Relaxed structures: K0.5Ag0.5NbO3/SrHf0.75Sn0.25O3 on PrScO3(001)

Each layer is strained to the substrate's lattice, and an alloy is one ordered cell. In a superlattice, the layers' middles were held while the interfaces relaxed.

Bulk SrHf0.75Sn0.25O3, strained in its (001) plane, started from a⁻a⁻c⁺ tilts (SrHf0.75Sn0.25O3), relaxed in r2SCAN:
{"group": "P-1", "cell": {"a": 5.708, "b": 5.708, "c": 8.207, "alpha": 90.01, "beta": 90.04, "gamma": 90.0}, "sites": [["Hf", "1a", 0, 0, 0], ["Hf", "1b", 0, 0, 0.5], ["Hf", "1e", 0.5, 0.5, 0], ["O", "2i", 0.0133, 0.0626, 0.7497], ["O", "2i", 0.2081, 0.7082, 0.9675], ["O", "2i", 0.2176, 0.7155, 0.5335], ["O", "2i", 0.2841, 0.2178, 0.4658], ["O", "2i", 0.2919, 0.2082, 0.0327], ["O", "2i", 0.4871, 0.5636, 0.2507], ["Sn", "1h", 0.5, 0.5, 0.5], ["Sr", "2i", 0.0257, 0.4962, 0.2515], ["Sr", "2i", 0.4751, 0.995, 0.7489]]}

Bulk SrHf0.75Sn0.25O3, strained in its (001) plane, started from a⁻a⁻c⁻ tilts (SrHf0.75Sn0.25O3), relaxed in r2SCAN:
{"group": "P-1", "cell": {"a": 5.708, "b": 5.708, "c": 8.252, "alpha": 90.14, "beta": 90.18, "gamma": 90.0}, "sites": [["Hf", "1a", 0, 0, 0], ["Hf", "1b", 0, 0, 0.5], ["Hf", "1e", 0.5, 0.5, 0], ["O", "2i", 0.0298, 0.9699, 0.2502], ["O", "2i", 0.1972, 0.3028, 0.0005], ["O", "2i", 0.2081, 0.7061, 0.5274], ["O", "2i", 0.296, 0.2061, 0.4994], ["O", "2i", 0.3008, 0.8007, 0.9741], ["O", "2i", 0.4705, 0.5308, 0.2507], ["Sn", "1h", 0.5, 0.5, 0.5], ["Sr", "2i", 0.0045, 0.5048, 0.2488], ["Sr", "2i", 0.4952, 0.9961, 0.2538]]}

A superlattice of the two layers (6 Ag, 10 Hf, 5 K, 11 Nb, 72 O, 3 Sn and 13 Sr atoms), relaxed in r2SCAN:
120
Lattice="5.708 0 0 0 5.708 0 0.007 0.0202 48.4186" pbc="T T T"
Nb 5.704 0.02 0.003
Hf 2.871 2.876 -0.004
O 4.508 4.124 0.144
O 0.128 0.093 1.952
O 2.6 2.819 2.036
Ag 0.105 2.893 1.984
K 2.911 5.697 1.985
O 4.243 1.415 3.912
Nb 3.04 2.855 3.94
O 4.294 4.256 3.866
Nb 0.181 0.022 3.974
O 1.429 4.341 3.999
O 1.379 1.447 4.07
O 2.852 2.874 5.929
K 2.905 5.709 5.945
O 5.657 5.688 5.941
Ag 0.102 2.872 5.984
O 1.426 1.428 7.907
O 4.283 1.429 7.907
Nb 2.854 2.854 7.908
O 1.425 4.279 7.908
O 4.282 4.28 7.908
Nb 5.708 5.708 7.908
O 2.854 2.854 9.885
Ag 5.707 2.855 9.885
K 2.854 5.708 9.885
O 5.708 5.708 9.885
O 1.426 1.428 11.862
O 4.283 1.429 11.862
Nb 2.854 2.854 11.862
O 1.425 4.279 11.861
O 4.282 4.28 11.861
Nb 5.708 5.708 11.862
O 2.854 2.854 13.838
Ag 5.709 2.853 13.838
K 2.854 5.708 13.838
O 5.708 5.708 13.838
Nb 0.016 0.187 15.817
O 1.421 1.413 15.752
O 4.28 1.402 15.841
Nb 2.851 3.011 15.821
O 1.444 4.275 15.785
O 4.283 4.236 15.88
O 0.1 0.034 17.798
K 2.9 0.03 17.759
O 2.661 2.791 17.794
Ag 0.115 2.979 17.751
O 4.413 4.136 19.523
O 4.157 1.282 19.74
Nb 3.079 2.851 19.753
Nb 0.178 5.715 19.79
O 1.585 4.422 19.873
O 1.359 1.464 19.998
O 3.122 2.948 21.693
O 5.447 5.507 21.681
Sr 2.906 0.07 21.788
Ag 0.029 2.927 21.864
O 1.187 1.679 23.485
O 1.737 4.595 23.665
Hf 2.847 2.862 23.798
Hf 0.025 5.69 23.787
O 4.039 1.19 23.948
O 4.476 4.1 24.135
O 0.334 0.134 25.832
Sr 5.686 2.722 25.836
O 2.503 2.851 25.845
Sr 2.894 5.577 25.836
O 4.09 1.246 27.647
O 4.468 4.092 27.6
Sn 2.86 2.855 27.895
Hf 0.004 5.717 27.892
O 1.629 4.469 28.133
O 1.251 1.622 28.195
Sr 2.835 0.148 29.929
O 3.217 2.802 29.946
Sr 0.03 3.001 29.939
O 5.36 5.627 29.945
O 1.191 1.674 31.737
O 1.668 4.528 31.738
Hf 2.857 2.862 32.005
Hf 5.711 5.716 32.005
O 4.045 1.196 32.272
O 4.522 4.05 32.273
O 0.361 0.085 34.059
Sr 5.682 2.721 34.065
O 2.494 2.937 34.062
Sr 2.879 5.571 34.069
O 4.088 1.253 35.833
O 4.469 4.097 35.827
Sn 2.858 2.865 36.108
Hf 5.712 5.719 36.108
O 1.247 1.633 36.389
O 1.628 4.477 36.383
Sr 2.837 0.159 38.148
O 3.221 2.793 38.154
Sr 0.033 3.009 38.151
O 5.355 5.644 38.158
O 1.191 1.68 39.944
O 1.673 4.535 39.96
Hf 2.862 2.865 40.212
Hf 5.711 5.723 40.212
O 4.042 1.194 40.471
O 4.53 4.05 40.484
O 0.345 0.108 42.272
Sr 5.692 2.727 42.283
O 2.511 2.917 42.271
Sr 2.88 5.576 42.285
O 4.48 4.09 44.048
O 4.071 1.236 44.105
Sn 2.852 2.866 44.318
Hf 0.013 5.714 44.319
O 1.647 4.501 44.536
O 1.228 1.65 44.605
Sr 2.848 0.122 46.36
O 3.171 2.882 46.357
Sr 0.015 2.974 46.413
O 5.429 5.61 46.394
O 1.334 1.48 48.098
O 1.542 4.441 48.137
O 4.212 1.268 48.381
